Relaxed structures: R-3m Bi(01-12) on Ia-3 Sc2O3(110)

6 cells of Bi(01-12) on 2 of Sc2O3(110), with [01-1-1] along [001]; the film is strained by +2.7% and +2.5% in the plane and −0.9% along its normal. The learned potential PET-MAD placed the film on the substrate, for up to three pairs of terminations. DFT then relaxed up to 6 Å on each side of the interface, with the rest of the substrate held and the rest of the film rigid, and the same atoms of each slab alone.

The interface (Bi48O144Sc96), relaxed in r2SCAN+rVV10:
288
Lattice="5.6819 8.0354 0 -11.3638 8.0354 0 0 0 44.8" pbc="T T F"
O -3.457 3.939 6.515
O -6.298 11.974 6.515
O -0.845 1.969 6.596
O -3.686 10.005 6.596
O -5.919 6.439 6.73
O 2.603 6.439 6.73
O -8.202 9.745 6.748
O 0.32 9.745 6.748
Sc 1.154 2.233 6.769
Sc -1.688 10.268 6.769
Sc -1.477 3.997 6.938
Sc -4.318 12.033 6.938
Sc -7.118 8.003 6.951
Sc 1.405 8.003 6.951
O 0.702 4.106 7.078
Sc -4.03 5.791 7.104
O -1.932 6.009 7.098
O -2.139 12.142 7.078
Sc -6.871 13.826 7.104
O -4.773 14.044 7.098
Sc -6.973 10.88 8.109
Sc 1.55 10.88 8.109
O -8.107 7.025 8.344
O 0.416 7.025 8.344
Sc -6.882 5.304 8.419
Sc 1.641 5.304 8.419
O -6.138 8.913 8.402
O 2.385 8.913 8.402
O -10.431 9.222 8.424
O -1.908 9.222 8.424
Sc -1.226 1.265 8.501
Sc -4.067 9.301 8.501
O -4.878 4.728 8.648
O -7.719 12.763 8.648
O -2.062 3.25 8.705
O -3.774 7.262 8.662
O 4.749 7.262 8.662
O -4.903 11.286 8.705
Sc -1.66 7.117 8.751
Sc -4.501 15.153 8.751
O 0.826 4.019 9.908
O -2.015 12.054 9.908
Sc -7.327 8.178 10.045
Sc 1.195 8.178 10.045
O -7.861 10.264 9.982
O 0.662 10.264 9.982
O -2.176 5.679 10.192
O -5.017 13.715 10.192
Sc 1.421 2.01 10.283
Sc -4.273 6.023 10.267
Sc 4.25 6.023 10.267
O -6.356 6.352 10.307
O 2.167 6.352 10.307
Sc -1.42 10.045 10.283
O -0.673 1.783 10.508
Sc -1.213 3.865 10.506
O -3.514 9.818 10.508
Sc -4.054 11.9 10.506
O -9.325 8.019 10.577
O -0.803 8.019 10.577
Sc -6.9 4.879 11.729
Sc 1.623 4.879 11.729
O -3.659 7.308 11.814
O 4.864 7.308 11.814
O -6.5 8.759 11.819
O 2.023 8.759 11.819
O -4.743 4.787 11.888
O -7.584 12.823 11.888
Sc -1.623 6.744 11.978
Sc -7.305 10.762 11.978
Sc 1.218 10.762 11.978
Sc -4.464 14.78 11.978
O 1.902 2.818 12.136
O -2.428 3.15 12.068
O -0.413 5.013 12.141
O -0.939 10.853 12.136
O -5.269 11.186 12.068
O -3.254 13.048 12.141
Sc -1.623 1.148 12.226
Sc -4.464 9.183 12.226
O -9.194 7.935 13.395
O -0.671 7.935 13.395
O -6.621 5.987 13.469
O 1.902 5.987 13.469
Sc -4.464 6.17 13.469
Sc 4.059 6.17 13.469
O -0.413 2.155 13.644
O -3.254 10.191 13.644
Sc -1.421 4.018 13.717
Sc -7.102 8.035 13.717
Sc 1.42 8.035 13.717
Sc -4.261 12.053 13.717
O -2.428 5.88 13.791
O -5.269 13.916 13.791
O -5.011 8.136 14.039
O 3.512 8.136 14.039
Sc -9.741 9.901 13.966
Sc -1.218 9.901 13.966
O -7.584 10.084 13.966
O 0.939 10.084 13.966
Sc -9.741 6.888 15.209
Sc -1.218 6.888 15.209
O -2.428 3.023 15.293
O -4.743 5.217 15.299
O -5.269 11.058 15.293
O -7.584 13.253 15.299
O -0.413 4.885 15.367
O -3.254 12.921 15.367
Sc -1.218 1.291 15.457
O 1.902 3.248 15.547
Sc -6.9 5.309 15.457
Sc 1.623 5.309 15.457
Sc -4.059 9.327 15.457
O -0.939 11.283 15.547
O -7.705 7.311 15.616
O 0.818 7.311 15.616
O -10.546 8.762 15.621
O -2.023 8.762 15.621
Sc -4.464 3.157 15.705
Sc -7.305 11.192 15.705
Sc -1.623 4.161 16.948
O -2.17 6.255 16.948
O -4.864 8.032 16.875
O 3.659 8.032 16.875
Sc -4.464 12.197 16.948
O -5.011 14.29 16.948
O -7.852 9.715 17.123
O 0.671 9.715 17.123
Sc 1.42 2.009 17.197
Sc -4.261 6.027 17.197
Sc 4.261 6.027 17.197
Sc -1.421 10.044 17.197
O -0.671 2.338 17.27
O -3.512 10.374 17.27
O -6.353 5.798 17.445
O 2.17 5.798 17.445
Sc -6.9 7.892 17.445
Sc 1.623 7.892 17.445
O -3.659 4.021 17.519
O -6.5 12.056 17.519
Sc -1.218 0.861 18.688
Sc -4.059 8.896 18.688
O 2.023 3.291 18.773
O -0.818 4.742 18.778
O -10.425 8.805 18.846
O -1.902 8.805 18.846
O -0.818 11.326 18.773
O -3.659 12.777 18.778
Sc -1.623 6.744 18.936
Sc -7.305 10.762 18.936
Sc 1.218 10.762 18.936
Sc -4.464 14.78 18.936
O -8.11 7.168 19.026
O 0.413 7.168 19.026
O -3.78 6.836 19.095
O 4.743 6.836 19.095
O -6.095 9.03 19.1
O 2.428 9.03 19.1
Sc -7.305 5.165 19.185
Sc 1.218 5.165 19.185
O -0.939 1.969 20.428
Sc 1.218 2.152 20.428
O -3.512 3.917 20.354
O -3.78 10.005 20.428
Sc -1.623 10.188 20.428
O -6.353 11.952 20.354
O -6.095 6.173 20.602
O 2.428 6.173 20.602
Sc -1.421 4.018 20.676
Sc -7.102 8.035 20.676
Sc 1.42 8.035 20.676
O -8.11 9.898 20.75
O 0.413 9.898 20.75
Sc -4.261 12.053 20.676
Sc -4.059 5.883 20.924
O -1.902 6.066 20.924
Sc -6.9 13.919 20.924
O -4.743 14.101 20.924
O 0.671 4.119 20.998
O -2.17 12.154 20.998
Sc -4.048 2.883 22.145
Sc -6.891 10.919 22.145
O -8.123 7.037 22.237
O 0.401 7.037 22.241
O -10.42 9.211 22.246
O -1.9 9.215 22.244
O -6.09 8.9 22.312
O 2.435 8.897 22.314
Sc -1.22 1.288 22.385
Sc -6.885 5.305 22.393
Sc 1.644 5.307 22.389
Sc -4.063 9.324 22.384
O -3.78 7.271 22.485
O 4.748 7.267 22.495
O -2.01 3.305 22.574
O -4.864 4.75 22.56
Sc -1.645 7.181 22.615
O -4.856 11.343 22.584
O -7.697 12.789 22.565
Sc -4.484 15.21 22.62
O 0.853 3.973 23.818
O -7.887 10.239 23.824
O 0.631 10.232 23.815
O -2.02 12.024 23.834
Sc -7.303 8.151 23.883
Sc 1.215 8.151 23.886
O -2.188 5.703 24.06
O -5.018 13.735 24.087
Sc -4.308 6.046 24.223
Sc 4.221 6.043 24.232
O -6.373 6.346 24.195
O 2.158 6.349 24.194
Sc -9.953 10.016 24.173
Sc -1.437 10.021 24.177
O -0.675 1.765 24.365
Sc -1.225 3.88 24.449
O -3.524 9.799 24.364
O -9.338 8.018 24.508
O -0.819 8.023 24.517
Sc -4.081 11.899 24.466
Sc 1.626 4.779 25.521
Sc -1.202 12.803 25.537
O -4.815 4.699 25.606
O -7.657 12.738 25.619
Sc -1.649 6.699 25.713
O -3.592 7.344 25.749
O -6.5 8.778 25.652
O 2.027 8.778 25.662
Sc -7.315 10.769 25.702
Sc 1.195 10.773 25.692
Sc -4.481 14.762 25.731
O -2.429 3.077 25.846
O 4.947 7.361 25.77
Sc -4.593 9.122 25.931
Sc 3.913 9.149 25.925
O -5.252 11.096 25.895
O -0.317 5.203 25.956
O -9.413 10.786 26.011
O -0.898 10.798 25.993
O -3.157 13.248 26.049
Bi 1.088 6.885 28.646
Bi -9.307 8.276 28.634
Bi -2.654 9.657 28.613
Bi -5.585 5.548 28.684
Bi -6.449 12.262 28.675
Bi -3.402 12.628 28.748
Bi -1.725 2.864 28.779
Bi 1.319 3.2 28.757
Bi -2.546 5.798 28.756
Bi 4.138 7.179 28.807
Bi -6.266 8.524 28.848
Bi 0.379 9.862 28.818
Bi -2.958 9.22 31.627
Bi -5.832 5.199 31.709
Bi -2.254 6.205 31.741
Bi 0.826 6.506 31.669
Bi -9.588 7.859 31.667
Bi -6.731 11.92 31.704
Bi -2 2.502 31.796
Bi 1.571 3.515 31.809
Bi 4.396 7.533 31.83
Bi -6.025 8.916 31.844
Bi 0.598 10.234 31.818
Bi -3.21 12.904 31.833
Bi -1.782 2.859 35.239
Bi 1.284 3.178 35.234
Bi -5.57 5.538 35.239
Bi -2.504 5.856 35.234
Bi 1.059 6.877 35.239
Bi 4.125 7.196 35.234
Bi -9.358 8.216 35.239
Bi -6.292 8.535 35.234
Bi -2.729 9.555 35.239
Bi 0.337 9.874 35.234
Bi -6.517 12.234 35.239
Bi -3.451 12.552 35.234
Bi -2.019 2.528 38.273
Bi 1.56 3.572 38.281
Bi -5.807 5.207 38.273
Bi -2.228 6.25 38.281
Bi 0.822 6.546 38.273
Bi 4.401 7.589 38.281
Bi -9.595 7.885 38.273
Bi -6.016 8.929 38.281
Bi -2.966 9.225 38.273
Bi 0.613 10.268 38.281
Bi -6.754 11.903 38.273
Bi -3.175 12.946 38.281

The strained slab of R-3m Bi(01-12) alone (Bi48), relaxed in r2SCAN+rVV10:
48
Lattice="5.6819 8.0354 0 -11.3638 8.0354 0 0 0 23.04" pbc="T T F"
Bi -1.733 2.93 6.745
Bi 1.321 3.232 6.738
Bi -5.523 5.611 6.741
Bi -2.468 5.909 6.737
Bi 1.105 6.949 6.741
Bi 4.161 7.248 6.74
Bi -9.309 8.289 6.745
Bi -6.254 8.592 6.736
Bi -2.679 9.628 6.745
Bi 0.375 9.934 6.74
Bi -6.47 12.301 6.743
Bi -3.415 12.607 6.743
Bi -1.983 2.58 9.757
Bi 1.581 3.598 9.753
Bi -5.764 5.256 9.754
Bi -2.204 6.276 9.755
Bi 0.865 6.597 9.757
Bi 4.423 7.614 9.754
Bi -9.554 7.934 9.758
Bi -5.99 8.957 9.751
Bi -2.921 9.276 9.758
Bi 0.632 10.294 9.754
Bi -6.71 11.954 9.757
Bi -3.15 12.971 9.757
Bi -1.548 3.182 13.262
Bi 1.517 3.5 13.257
Bi -5.336 5.86 13.262
Bi -2.271 6.179 13.257
Bi 1.293 7.199 13.262
Bi 4.358 7.518 13.257
Bi -9.124 8.539 13.262
Bi -6.059 8.857 13.257
Bi -2.495 9.878 13.262
Bi 0.57 10.197 13.257
Bi -6.283 12.556 13.262
Bi -3.218 12.875 13.257
Bi -1.786 2.851 16.296
Bi 1.793 3.894 16.304
Bi -5.574 5.529 16.296
Bi -1.994 6.573 16.304
Bi 1.055 6.869 16.296
Bi 4.634 7.912 16.304
Bi -9.362 8.208 16.296
Bi -5.782 9.251 16.304
Bi -2.733 9.547 16.296
Bi 0.846 10.591 16.304
Bi -6.521 12.226 16.296
Bi -2.941 13.269 16.304

The interface (Bi48O144Sc96), relaxed in r2SCAN+rVV10:
288
Lattice="5.6819 8.0354 0 -11.3638 8.0354 0 0 0 44.8" pbc="T T F"
O 0.885 1.275 6.586
O -8.208 6.831 6.581
O 0.315 6.831 6.581
O -1.956 9.31 6.586
Sc -3.897 2.942 6.702
O -4.955 4.7 6.744
O -6.112 9.026 6.671
O 2.411 9.026 6.671
Sc -6.738 10.978 6.702
O -7.796 12.736 6.744
Sc -1.196 1.28 6.887
O -1.998 3.292 6.899
Sc -6.881 5.369 6.864
Sc 1.642 5.369 6.864
O -3.697 7.355 6.943
O 4.826 7.355 6.943
Sc -4.037 9.315 6.887
O -4.838 11.327 6.899
Sc -10.138 7.319 7.031
Sc -1.615 7.319 7.031
O 0.819 4.048 8.066
Sc -7.284 8.191 8.085
Sc 1.239 8.191 8.085
O -2.022 12.084 8.066
O -7.834 10.309 8.225
O 0.689 10.309 8.225
Sc -4.203 6.022 8.325
Sc -7.044 14.057 8.325
Sc 1.431 2.044 8.389
O -2.148 5.714 8.375
Sc -1.41 10.079 8.389
O -4.989 13.749 8.375
O -6.322 6.366 8.492
O 2.201 6.366 8.492
Sc -1.215 3.912 8.686
O -9.348 8.085 8.745
O -0.825 8.085 8.745
Sc -4.056 11.947 8.686
O -0.637 1.825 8.755
O -3.478 9.86 8.755
Sc -6.876 4.875 9.957
Sc 1.647 4.875 9.957
O -3.662 7.302 10.004
O 4.861 7.302 10.004
O -6.51 8.752 9.987
O 2.013 8.752 9.987
O -4.745 4.79 10.074
O -7.586 12.826 10.074
Sc -1.639 6.75 10.175
Sc -7.302 10.771 10.2
Sc 1.221 10.771 10.2
Sc -4.48 14.786 10.175
O 1.902 2.85 10.333
O -2.433 3.157 10.257
O -0.4 5.02 10.332
O -0.94 10.886 10.333
O -5.274 11.193 10.257
O -3.241 13.055 10.332
Sc -4.477 9.169 10.424
Sc 4.046 9.169 10.424
O -6.621 5.987 11.643
O 1.902 5.987 11.643
Sc -4.464 6.17 11.643
Sc 4.059 6.17 11.643
O -9.194 7.935 11.569
O -0.671 7.935 11.569
O -0.413 2.155 11.817
O -3.254 10.191 11.817
Sc -1.421 4.018 11.891
Sc -7.102 8.035 11.891
Sc 1.42 8.035 11.891
Sc -4.261 12.053 11.891
O -2.428 5.88 11.965
O -5.269 13.916 11.965
Sc -9.741 9.901 12.139
Sc -1.218 9.901 12.139
O -7.584 10.084 12.139
O 0.939 10.084 12.139
O -5.011 8.136 12.213
O 3.512 8.136 12.213
Sc -9.741 6.888 13.383
Sc -1.218 6.888 13.383
O -2.428 3.023 13.467
O -0.413 4.885 13.541
O -4.743 5.217 13.472
O -5.269 11.058 13.467
O -3.254 12.921 13.541
O -7.584 13.253 13.472
Sc -1.218 1.291 13.631
Sc -6.9 5.309 13.631
Sc 1.623 5.309 13.631
Sc -4.059 9.327 13.631
O 1.902 3.248 13.721
O -0.939 11.283 13.721
O -7.705 7.311 13.789
O 0.818 7.311 13.789
O -10.546 8.762 13.794
O -2.023 8.762 13.794
Sc -4.464 3.157 13.879
Sc -7.305 11.192 13.879
O -4.864 8.032 15.048
O 3.659 8.032 15.048
Sc -1.623 4.161 15.122
O -2.17 6.255 15.122
Sc -4.464 12.197 15.122
O -5.011 14.29 15.122
O -7.852 9.715 15.297
O 0.671 9.715 15.297
Sc 1.42 2.009 15.37
O -0.671 2.338 15.444
Sc -4.261 6.027 15.37
Sc 4.261 6.027 15.37
Sc -1.421 10.044 15.37
O -3.512 10.374 15.444
O -6.353 5.798 15.619
O 2.17 5.798 15.619
Sc -6.9 7.892 15.619
Sc 1.623 7.892 15.619
O -3.659 4.021 15.693
O -6.5 12.056 15.693
Sc -1.218 0.861 16.862
O 2.023 3.291 16.947
Sc -4.059 8.896 16.862
O -0.818 11.326 16.947
O -0.818 4.742 16.952
O -10.425 8.805 17.02
O -1.902 8.805 17.02
O -3.659 12.777 16.952
Sc -1.623 6.744 17.11
Sc -7.305 10.762 17.11
Sc 1.218 10.762 17.11
Sc -4.464 14.78 17.11
O -8.11 7.168 17.2
O 0.413 7.168 17.2
O -3.78 6.836 17.269
O 4.743 6.836 17.269
O -6.095 9.03 17.274
O 2.428 9.03 17.274
Sc -7.305 5.165 17.359
Sc 1.218 5.165 17.359
O -3.512 3.917 18.528
O -6.353 11.952 18.528
O -0.939 1.969 18.602
Sc 1.218 2.152 18.602
O -3.78 10.005 18.602
Sc -1.623 10.188 18.602
Sc -1.421 4.018 18.85
O -6.095 6.173 18.776
O 2.428 6.173 18.776
Sc -7.102 8.035 18.85
Sc 1.42 8.035 18.85
Sc -4.261 12.053 18.85
O -8.11 9.898 18.924
O 0.413 9.898 18.924
Sc -4.059 5.883 19.098
O -1.902 6.066 19.098
Sc -6.9 13.919 19.098
O -4.743 14.101 19.098
O 0.671 4.119 19.172
O -2.17 12.154 19.172
Sc -4.059 2.87 20.341
Sc -6.9 10.905 20.341
O -8.11 7.04 20.426
O 0.413 7.04 20.426
O -10.425 9.235 20.431
O -1.902 9.235 20.431
O -6.095 8.903 20.5
O 2.428 8.903 20.5
Sc -1.218 1.291 20.59
Sc -6.9 5.309 20.59
Sc 1.623 5.309 20.59
Sc -4.059 9.327 20.59
O -2.023 3.294 20.748
O -3.78 7.266 20.68
O 4.743 7.266 20.68
O -4.864 11.329 20.748
O -4.864 4.745 20.753
Sc -10.146 7.174 20.838
Sc -1.623 7.174 20.838
O -7.705 12.78 20.753
O 0.8 4.028 21.992
O -2.038 12.065 21.994
Sc -7.314 8.185 22.064
Sc 1.211 8.184 22.062
O -7.855 10.269 22.058
O 0.67 10.266 22.06
Sc 1.418 2.006 22.296
O -2.17 5.697 22.263
Sc -4.254 6.028 22.302
Sc 4.267 6.032 22.306
Sc -1.422 10.038 22.297
O -5.014 13.738 22.269
O -6.347 6.372 22.375
O 2.175 6.369 22.374
Sc -1.203 3.871 22.543
Sc -4.042 11.907 22.537
O -0.668 1.782 22.587
O -0.828 8.031 22.65
O -3.506 9.824 22.581
O -9.355 8.033 22.654
Sc -6.864 4.917 23.809
Sc 1.651 4.918 23.811
O -4.749 4.791 23.911
O -3.665 7.324 23.912
O 4.849 7.324 23.939
O -6.476 8.798 23.87
O 2.06 8.784 23.87
O -7.591 12.827 23.916
Sc -1.649 6.732 24.137
Sc -7.299 10.786 24.063
Sc 1.232 10.784 24.062
Sc -4.489 14.78 24.145
O 1.919 2.83 24.159
O -2.392 3.146 24.178
O -0.413 5.016 24.238
O -0.922 10.865 24.163
O -5.232 11.18 24.176
O -3.254 13.057 24.237
Sc -1.563 1.181 24.433
Sc -4.407 9.207 24.432
O -6.593 6.06 25.44
O 1.924 6.065 25.438
O -0.715 7.977 25.444
Sc 4.016 6.223 25.469
Sc -4.499 6.256 25.455
O -9.22 7.97 25.464
Sc -7.064 8.046 25.648
Sc 1.416 8.04 25.63
Sc -4.233 12.08 25.64
O -0.34 2.248 25.735
Sc -1.393 4.039 25.661
O -2.593 5.638 25.795
Sc -9.688 9.834 25.844
Sc -1.145 9.847 25.85
O -3.165 10.304 25.757
O -5.439 13.663 25.794
O -7.651 10.096 25.982
O 0.89 10.071 25.96
O -5.067 8.131 26.069
O 3.44 8.126 26.139
Bi -2.989 3.344 28.592
Bi 0.598 4.471 28.629
Bi -7.718 12.784 28.598
Bi -6.758 6.158 28.722
Bi -3.166 7.138 28.662
Bi -0.111 7.444 28.715
Bi 3.438 8.406 28.665
Bi -10.583 8.725 28.746
Bi -3.932 10.101 28.706
Bi -0.352 11.222 28.72
Bi -4.118 13.813 28.696
Bi -6.976 9.82 28.772
Bi -2.722 3.756 31.599
Bi -7.459 13.168 31.636
Bi 0.348 4.1 31.657
Bi -6.48 6.492 31.739
Bi -3.402 6.778 31.686
Bi 0.155 7.808 31.731
Bi -10.298 9.13 31.736
Bi -3.672 10.461 31.73
Bi -0.603 10.813 31.734
Bi -4.385 13.466 31.716
Bi 3.216 8.123 31.819
Bi -7.233 9.494 31.813
Bi -2.939 3.462 35.19
Bi 0.623 4.484 35.185
Bi -6.727 6.141 35.19
Bi -3.165 7.162 35.185
Bi -0.098 7.48 35.19
Bi 3.464 8.501 35.185
Bi -10.515 8.819 35.19
Bi -6.953 9.841 35.185
Bi -3.886 10.159 35.19
Bi -0.324 11.18 35.185
Bi -7.674 12.837 35.19
Bi -4.112 13.858 35.185
Bi -2.707 3.796 38.224
Bi 0.344 4.092 38.232
Bi -6.494 6.475 38.224
Bi -3.444 6.77 38.232
Bi 0.134 7.814 38.224
Bi 3.185 8.11 38.232
Bi -10.282 9.153 38.224
Bi -7.232 9.449 38.232
Bi -3.654 10.493 38.224
Bi -0.603 10.788 38.232
Bi -7.441 13.171 38.224
Bi -4.391 13.467 38.232
